Relaxed structures from a DFT study of the gas-phase reaction Ru(C2H5)Cp(CO)2 + Si(OH)(NH2)3 → Ru(OSi(NH2)3)(C2H5)(CO)2 + CpH; second reactant: a molecular model of a silanol on nitride, surface modeled: silicon nitride

They can include metastable forms and fragments. Learned potentials proposed many of the starting structures.

A free molecule (4 C, 11 H, 3 N, 3 O, 1 Ru and 1 Si atoms, singlet), relaxed in ωB97X-D3(BJ):
23
pbc="F F F"
Ru -0.655 1.071 -0.043
C 1.343 0.676 -0.358
H 1.652 0.213 0.596
H 1.387 -0.105 -1.14
C 2.297 1.806 -0.723
H 3.329 1.428 -0.832
H 2.021 2.286 -1.675
H 2.319 2.589 0.051
C -0.697 2.02 -1.636
O -0.743 2.576 -2.643
C -0.233 2.611 0.934
O 0.033 3.545 1.54
N -2.41 -2.441 1.328
H -3.101 -2.053 1.948
H -2.511 -3.431 1.178
Si -1.059 -1.534 0.84
N -1.189 -0.872 -0.847
H -2.127 -0.908 -1.231
H -0.564 -1.271 -1.537
N 0.276 -2.608 0.744
H 0.443 -3.216 1.533
H 1.155 -2.263 0.386
O -0.965 -0.12 1.586

The reactants' complex (9 C, 17 H, 3 N, 3 O, 1 Ru and 1 Si atoms, singlet), relaxed in ωB97X-D3(BJ):
34
pbc="F F F"
Ru 0.639 -0.841 0.5
C 2.742 -0.937 0.858
H 3.236 0.017 0.615
H 2.86 -1.069 1.946
C 3.448 -2.066 0.11
H 3.011 -3.053 0.333
H 3.393 -1.931 -0.982
H 4.519 -2.117 0.378
C 0.468 -2.776 1.655
H 1.342 -3.258 2.091
C -0.335 -1.789 2.29
H -0.217 -1.425 3.309
C -1.368 -1.402 1.363
H -2.159 -0.674 1.542
C -1.177 -2.135 0.164
H -1.801 -2.068 -0.727
C -0.024 -2.981 0.335
H 0.37 -3.687 -0.394
C 1.087 -0.401 -1.255
O 1.364 -0.159 -2.342
C 0.757 0.937 1.056
O 0.827 2.013 1.444
N -0.417 2.681 -1.806
H -0.013 3.604 -1.851
H -0.103 2.108 -2.574
Si -2.001 2.477 -1.164
N -3.413 2.917 -2.026
H -3.839 2.265 -2.665
H -3.589 3.874 -2.283
N -1.987 3.465 0.229
H -1.175 3.515 0.823
H -2.842 3.664 0.724
O -2.198 0.841 -1.015
H -1.409 0.392 -0.681
